Relaxed structures: Fm-3m Au(111) on Fd-3m Mg2GeO4(111)

8 cells of Au(111) on 2 of Mg2GeO4(111), with [10-1] along [1-10]; the film is strained by +0.0% and +0.0% in the plane and +0.0% along its normal. The learned potential PET-MAD placed the film on the substrate, for up to three pairs of terminations. DFT then relaxed up to 6 Å on each side of the interface, with the rest of the substrate held and the rest of the film rigid, and the same atoms of each slab alone.

The interface (Au40Ge16Mg32O64), relaxed in r2SCAN+rVV10:
152
Lattice="-2.9065 5.0342 0 -8.7195 -5.0342 0 0 0 44.8" pbc="T T F"
O -7.088 -2.02 7.285
O -6.611 2.138 7.312
O -1.329 2.263 7.375
O -4.375 4.054 7.535
O -4.339 -0.145 7.666
Mg -5.546 -3.05 7.944
Ge -3.127 -1.464 8.013
Ge -8.52 -2.513 8.071
Mg -2.966 1.707 8.303
O -7.825 -4.208 8.704
Ge -0.516 -0.25 8.876
Ge -5.669 -0.01 9.003
O -7.282 0.723 9.458
O -5.74 -1.727 9.603
O -8.69 -1.785 9.734
O -1.677 0.806 9.676
O -2.949 3.292 9.664
O -2.953 -1.613 9.791
O -4.449 0.969 9.819
Mg -8.617 -0.08 10.765
Mg -7.248 2.45 10.8
Mg -1.476 2.488 10.813
Mg -7.2 -2.467 10.87
Mg -3.016 0.046 10.915
Mg -4.381 2.573 10.899
O -8.687 -3.374 12
O -10.169 -0.807 11.969
O -7.254 -0.847 12.039
O -8.721 1.625 11.989
O -4.393 -0.876 12.068
O -1.47 -0.805 12.064
O -5.852 1.676 12.068
O -2.915 1.712 12.063
Ge -5.813 0 12.625
Ge 0 0 12.625
Mg -8.72 -1.678 13.219
Mg -2.907 -1.678 13.219
Ge -5.813 -3.356 13.812
Ge -2.907 1.678 13.812
O -10.17 -2.515 14.406
O -7.269 -2.515 14.406
O -4.357 -2.516 14.406
O -8.72 -0.003 14.406
O -5.813 0 14.409
O -2.907 -0.003 14.406
O 0 0 14.409
O -4.362 2.519 14.406
Mg -8.72 -3.356 15.592
Mg -10.173 -0.839 15.592
Mg -7.266 -0.839 15.592
Mg -4.36 -0.839 15.592
Mg -1.453 -0.839 15.592
Mg -5.813 1.678 15.592
O -7.269 -4.197 16.777
O -8.72 -1.678 16.775
O -5.813 -1.675 16.777
O -2.907 -1.678 16.775
O -7.264 0.837 16.777
O -4.362 0.837 16.777
O -1.451 0.838 16.777
O -2.906 3.359 16.777
Ge -5.813 -3.356 17.372
Ge -2.907 1.678 17.372
Mg -5.813 0 17.965
Mg 0 0 17.965
Ge -8.72 -1.678 18.558
Ge -2.907 -1.678 18.558
O -8.72 -3.359 19.153
O -5.813 -3.356 19.155
O -10.175 -0.837 19.153
O -7.264 -0.837 19.153
O -4.362 -0.838 19.153
O -1.451 -0.837 19.153
O -5.813 1.675 19.153
O -2.907 1.678 19.155
Mg -7.266 -4.195 20.338
Mg -5.813 -1.678 20.338
Mg -7.266 0.839 20.338
Mg -4.36 0.839 20.338
Mg -1.453 0.839 20.338
Mg -2.907 3.356 20.338
O -4.377 -2.527 21.503
O -5.814 0 21.504
O -2.906 0.02 21.502
O -0.002 -0.001 21.535
O -4.342 2.507 21.502
O -10.172 -2.516 21.574
O -7.272 -2.516 21.568
O -8.722 -0.006 21.568
Ge -2.904 -1.677 22.03
Ge -8.723 -1.68 22.174
Mg -5.813 -3.356 22.759
Mg -2.914 1.674 22.764
Ge -5.816 -0.002 23.279
Ge -0.003 -0.002 23.319
O -2.901 -1.675 23.766
O -5.818 -1.64 23.929
O -7.236 0.816 23.929
O -4.402 0.815 23.931
O -7.293 -4.211 23.957
O -8.726 -1.682 23.991
O -1.428 0.818 23.965
O -2.912 3.388 23.964
Mg -4.296 -2.48 25.037
Mg -7.244 -2.523 25.139
Mg -2.923 -0.062 25.088
Mg -8.713 0.023 25.139
Mg -4.422 2.533 25.087
Mg -1.496 2.492 25.172
O -5.719 -3.302 25.992
O -3.004 1.622 26.006
O -2.928 -1.691 26.227
Au -8.682 -3.3 27.537
Au -10.106 -0.834 27.537
Au -7.325 -0.872 27.622
Au -4.476 -0.816 28.045
Au -1.201 -0.693 28.006
Au -5.852 1.569 28.045
Au -5.815 -3.356 28.132
Au -2.911 1.676 28.126
Au -8.608 -4.968 30.303
Au -10.103 -2.475 30.274
Au -7.264 -2.486 30.309
Au -8.693 -0.012 30.309
Au -5.82 -0.002 30.347
Au -2.838 0.015 30.34
Au -4.314 2.571 30.34
Au -4.314 -2.489 30.366
Au -7.206 -4.159 32.686
Au -8.659 -1.642 32.686
Au -5.753 -1.642 32.686
Au -2.846 -1.642 32.686
Au -7.206 0.875 32.686
Au -4.3 0.875 32.686
Au -1.393 0.875 32.686
Au -2.846 3.392 32.686
Au -8.658 -3.322 35.057
Au -10.111 -0.805 35.057
Au -7.205 -0.805 35.057
Au -4.298 -0.805 35.057
Au -8.658 1.712 35.057
Au -5.751 1.712 35.057
Au -2.845 1.712 35.057
Au -4.298 4.229 35.057
Au -8.656 -4.996 37.487
Au -10.109 -2.479 37.487
Au -7.202 -2.479 37.487
Au -4.296 -2.479 37.487
Au -8.656 0.038 37.487
Au -5.749 0.038 37.487
Au -2.843 0.038 37.487
Au -4.296 2.555 37.487

The strained slab of Fm-3m Au(111) alone (Au40), relaxed in r2SCAN+rVV10:
40
Lattice="-2.9065 5.0342 0 -8.7195 -5.0342 0 0 0 23.04" pbc="T T F"
Au -8.693 -3.342 6.811
Au -10.146 -0.824 6.811
Au -7.239 -0.825 6.811
Au -4.332 -0.824 6.811
Au -8.692 1.693 6.811
Au -5.786 1.692 6.811
Au -2.879 1.693 6.811
Au -4.333 4.21 6.811
Au -8.688 -5.014 9.18
Au -10.142 -2.497 9.18
Au -7.235 -2.497 9.18
Au -4.328 -2.497 9.18
Au -8.688 0.02 9.18
Au -5.781 0.02 9.18
Au -2.875 0.02 9.18
Au -4.328 2.537 9.18
Au -7.24 -4.175 11.527
Au -8.693 -1.658 11.527
Au -5.787 -1.658 11.527
Au -2.88 -1.658 11.527
Au -7.24 0.859 11.527
Au -4.333 0.859 11.527
Au -1.427 0.859 11.527
Au -2.88 3.376 11.527
Au -8.692 -3.338 13.899
Au -5.785 -3.338 13.899
Au -10.145 -0.821 13.899
Au -7.239 -0.821 13.899
Au -4.332 -0.821 13.899
Au -1.425 -0.821 13.899
Au -5.785 1.696 13.899
Au -2.879 1.696 13.899
Au -8.69 -5.012 16.328
Au -10.143 -2.495 16.328
Au -7.236 -2.495 16.328
Au -4.33 -2.495 16.328
Au -8.69 0.022 16.328
Au -5.783 0.022 16.328
Au -2.877 0.022 16.328
Au -4.33 2.539 16.328

The interface (Au40Ge16Mg32O64), relaxed in r2SCAN+rVV10:
152
Lattice="-2.9065 5.0342 0 -8.7195 -5.0342 0 0 0 43.2" pbc="T T F"
Mg -1.408 0.758 6.646
Mg -5.671 1.208 6.634
Mg -10.116 0.498 6.656
O -7.087 2.424 7.141
O -7.27 -2.732 7.201
O -10.069 -2.471 7.185
O -3.069 0.146 7.189
O -4.537 2.697 7.16
O -8.505 -0.125 7.263
O -2.931 4.897 7.459
O -5.716 -0.361 7.565
Ge -8.573 -1.768 7.869
Ge -3.042 -1.487 7.869
Mg -5.611 -3.22 8.329
Mg -3.115 1.926 8.312
Ge -5.807 -0.055 9.24
Ge -0.004 0.004 9.227
O -1.484 0.866 9.647
O -8.68 -1.718 9.66
O -2.95 -1.597 9.654
O -10.141 0.819 9.675
O -7.256 0.853 9.722
O -4.366 0.902 9.71
O -2.926 3.346 9.729
O -5.799 -1.751 9.784
Mg -8.702 -0.004 10.845
Mg -7.254 -2.553 10.881
Mg -2.925 0.039 10.855
Mg -7.264 2.504 10.906
Mg -4.376 2.527 10.89
Mg -1.453 2.509 10.857
O -8.72 -3.353 12.077
O -5.813 -3.356 12.074
O -10.17 -0.841 12.077
O -7.269 -0.841 12.077
O -4.357 -0.841 12.077
O -1.456 -0.841 12.077
O -5.813 1.681 12.077
O -2.907 1.678 12.074
Ge -5.813 0 12.671
Ge 0 0 12.671
Mg -8.72 -1.678 13.264
Mg -2.907 -1.678 13.264
Ge -5.813 -3.356 13.857
Ge -2.907 1.678 13.857
O -10.17 -2.515 14.452
O -7.269 -2.515 14.452
O -4.357 -2.516 14.452
O -8.72 -0.003 14.452
O -5.813 0 14.454
O -2.907 -0.003 14.452
O 0 0 14.454
O -4.362 2.519 14.452
Mg -8.72 -3.356 15.637
Mg -10.173 -0.839 15.637
Mg -7.266 -0.839 15.637
Mg -4.36 -0.839 15.637
Mg -1.453 -0.839 15.637
Mg -5.813 1.678 15.637
O -7.269 -4.197 16.823
O -8.72 -1.678 16.821
O -5.813 -1.675 16.823
O -2.907 -1.678 16.821
O -7.264 0.837 16.823
O -4.362 0.837 16.823
O -1.451 0.838 16.823
O -2.906 3.359 16.823
Ge -5.813 -3.356 17.417
Ge -2.907 1.678 17.417
Mg -5.813 0 18.011
Mg 0 0 18.011
Ge -8.72 -1.678 18.604
Ge -2.907 -1.678 18.604
O -8.72 -3.359 19.198
O -5.813 -3.356 19.201
O -10.175 -0.837 19.198
O -7.264 -0.837 19.198
O -4.362 -0.838 19.198
O -1.451 -0.837 19.198
O -5.813 1.675 19.198
O -2.907 1.678 19.201
Mg -5.82 -1.678 20.389
Mg -10.144 0.84 20.412
Mg -7.285 0.849 20.441
Mg -4.355 0.832 20.375
Mg -1.467 0.829 20.41
Mg -2.894 3.343 20.359
O -4.345 2.514 21.467
O -7.22 -2.528 21.577
O -4.43 -2.505 21.563
O -11.607 -0.014 21.599
O -8.722 0.005 21.601
O -2.927 0.02 21.585
O -1.487 2.488 21.578
O -5.809 0.042 21.698
Ge -8.713 -1.7 22.035
Ge -5.824 3.327 22.047
Mg -3.095 1.753 22.833
Mg -5.816 -3.045 23.047
Ge -11.536 -0.063 23.366
Ge -5.802 0.154 23.493
O -5.684 3.058 23.72
O -8.647 -1.794 23.774
O -1.418 0.686 23.984
O -10.161 0.782 24.084
O -4.268 0.756 24.133
O -7.252 0.947 24.095
O -2.781 3.352 24.053
O -5.853 -1.452 24.27
Mg -2.862 -0.437 24.691
Mg -8.602 -0.185 24.713
Mg -9.976 -2.632 24.785
Au -5.852 -1.617 26.52
Au -4.401 0.909 26.843
Au -7.363 -4.114 26.873
Au -7.278 0.925 26.899
Au -2.981 3.417 26.934
Au -2.954 -1.664 27.051
Au -8.791 -1.609 27.055
Au -1.526 0.859 27.058
Au -5.881 -3.203 29.169
Au -4.474 -0.759 29.244
Au -8.763 -3.274 29.349
Au -10.234 -0.719 29.334
Au -7.311 -0.738 29.274
Au -5.888 1.725 29.323
Au -2.995 1.751 29.323
Au -1.513 -0.782 29.363
Au -7.359 -2.44 31.659
Au -4.452 -2.44 31.659
Au -8.812 0.077 31.659
Au -5.905 0.077 31.659
Au -2.999 0.077 31.659
Au -0.092 0.077 31.659
Au -4.452 2.595 31.659
Au -1.546 2.595 31.659
Au -7.357 -4.12 34.031
Au -8.81 -1.603 34.031
Au -5.904 -1.603 34.031
Au -2.997 -1.603 34.031
Au -7.357 0.914 34.031
Au -4.451 0.914 34.031
Au -1.544 0.914 34.031
Au -2.997 3.431 34.031
Au -8.808 -3.277 36.46
Au -5.902 -3.277 36.46
Au -10.261 -0.76 36.46
Au -7.355 -0.76 36.46
Au -4.449 -0.76 36.46
Au -1.542 -0.76 36.46
Au -5.902 1.757 36.46
Au -2.995 1.757 36.46

The interface (Au40Ge16Mg32O64), relaxed in r2SCAN+rVV10:
152
Lattice="-2.9065 5.0342 0 -8.7195 -5.0342 0 0 0 44.8" pbc="T T F"
O -11.607 0.004 7.197
O -3.005 1.613 7.35
O -8.631 1.728 7.389
Mg -1.429 0.82 8.134
Mg -2.899 3.376 8.125
Mg -7.3 -4.212 8.171
Mg -5.795 -1.788 8.485
Mg -7.354 0.906 8.485
Mg -4.239 0.907 8.512
O -10.143 -2.501 9.408
O -5.809 0.002 9.367
O -7.312 -2.503 9.495
O -8.73 -0.049 9.498
O -2.871 -0.033 9.549
O -4.369 2.562 9.547
O -7.205 2.551 9.591
O -8.698 -5.019 9.657
Ge -8.763 -1.705 10.124
Ge -5.761 3.384 10.206
Mg -8.814 1.623 10.713
Mg -2.811 1.734 10.671
Ge -5.814 0 11.279
Ge -0.003 -0.001 11.367
O -4.368 0.833 11.848
O -8.724 -1.681 11.91
O -5.819 -1.675 11.858
O -7.266 0.832 11.859
O -7.253 -4.188 11.977
O -1.466 0.851 11.955
O -2.902 3.34 11.955
O -5.811 3.356 11.975
Mg -7.266 -2.517 13.112
Mg -4.36 -2.517 13.112
Mg -8.72 0 13.112
Mg -2.907 0 13.112
Mg -4.36 2.517 13.112
Mg -1.453 2.517 13.112
O -8.72 -3.353 14.297
O -5.813 -3.356 14.295
O -10.17 -0.841 14.297
O -7.269 -0.841 14.297
O -4.357 -0.841 14.297
O -1.456 -0.841 14.297
O -5.813 1.681 14.297
O -2.907 1.678 14.295
Ge -5.813 0 14.892
Ge 0 0 14.892
Mg -8.72 -1.678 15.485
Mg -2.907 -1.678 15.485
Ge -5.813 -3.356 16.078
Ge -2.907 1.678 16.078
O -10.17 -2.515 16.673
O -7.269 -2.515 16.673
O -4.357 -2.516 16.673
O -8.72 -0.003 16.673
O -5.813 0 16.675
O -2.907 -0.003 16.673
O 0 0 16.675
O -4.362 2.519 16.673
Mg -8.72 -3.356 17.858
Mg -10.173 -0.839 17.858
Mg -7.266 -0.839 17.858
Mg -4.36 -0.839 17.858
Mg -1.453 -0.839 17.858
Mg -5.813 1.678 17.858
O -7.269 -4.197 19.044
O -8.72 -1.678 19.041
O -5.813 -1.675 19.044
O -2.907 -1.678 19.041
O -7.264 0.837 19.044
O -4.362 0.837 19.044
O -1.451 0.838 19.044
O -2.906 3.359 19.044
Ge -5.813 -3.356 19.638
Ge -2.907 1.678 19.638
Mg -5.813 0 20.232
Mg 0 0 20.232
Ge -8.718 -1.675 20.825
Ge -2.909 -1.677 20.828
O -8.724 -3.351 21.403
O -5.812 -3.349 21.414
O -10.166 -0.837 21.417
O -7.272 -0.831 21.418
O -4.361 -0.841 21.427
O -1.457 -0.84 21.408
O -5.817 1.682 21.422
O -2.912 1.679 21.414
Mg -7.264 -4.182 22.59
Mg -5.815 -1.678 22.614
Mg -4.353 0.846 22.628
Mg -1.467 0.847 22.602
Mg -7.277 0.852 22.616
Mg -2.914 3.347 22.608
O -8.72 -5.025 23.706
O -10.175 -2.508 23.805
O -7.287 -2.498 23.767
O -8.717 0.042 23.846
O -5.834 0.013 23.77
O -2.897 -0.011 23.804
O -7.282 2.493 23.848
O -4.358 2.51 23.814
Ge -8.728 -1.662 24.434
Ge -5.812 3.351 24.445
Mg -5.922 -3.314 25.061
Mg -2.887 1.698 25.125
Ge -5.793 0.009 25.543
Ge -0.018 0.023 25.463
O -7.378 -4.114 26.097
O -5.779 -1.662 26.075
O -4.274 0.682 26.091
O -1.399 0.861 26.133
O -2.947 3.431 26.099
Au -8.605 -1.565 26.923
Au -5.786 3.229 26.966
Au -7.185 0.853 27.438
Au -5.718 -1.775 28.221
Au -1.483 0.485 28.243
Au -9.927 0.682 28.219
Au -4.336 0.884 28.234
Au -2.559 3.183 28.206
Au -7.143 2.346 30.328
Au -10.028 -2.652 30.441
Au -7.175 -2.637 30.417
Au -8.568 -0.153 30.384
Au -5.742 -0.106 30.436
Au -4.287 2.442 30.434
Au -2.873 -0.17 30.452
Au -11.514 -0.129 30.458
Au -8.648 -3.49 32.781
Au -10.101 -0.973 32.781
Au -7.195 -0.973 32.781
Au -4.288 -0.973 32.781
Au -8.648 1.544 32.781
Au -5.742 1.544 32.781
Au -2.835 1.544 32.781
Au -4.288 4.061 32.781
Au -8.647 -1.815 35.153
Au -5.741 -1.815 35.153
Au -10.1 0.702 35.153
Au -7.194 0.702 35.153
Au -4.287 0.702 35.153
Au -1.381 0.702 35.153
Au -5.741 3.22 35.153
Au -2.834 3.22 35.153
Au -7.198 -2.654 37.582
Au -8.652 -0.137 37.582
Au -5.745 -0.137 37.582
Au -2.838 -0.137 37.582
Au -7.198 2.381 37.582
Au -4.292 2.381 37.582
Au -1.385 2.381 37.582
Au -2.838 4.898 37.582
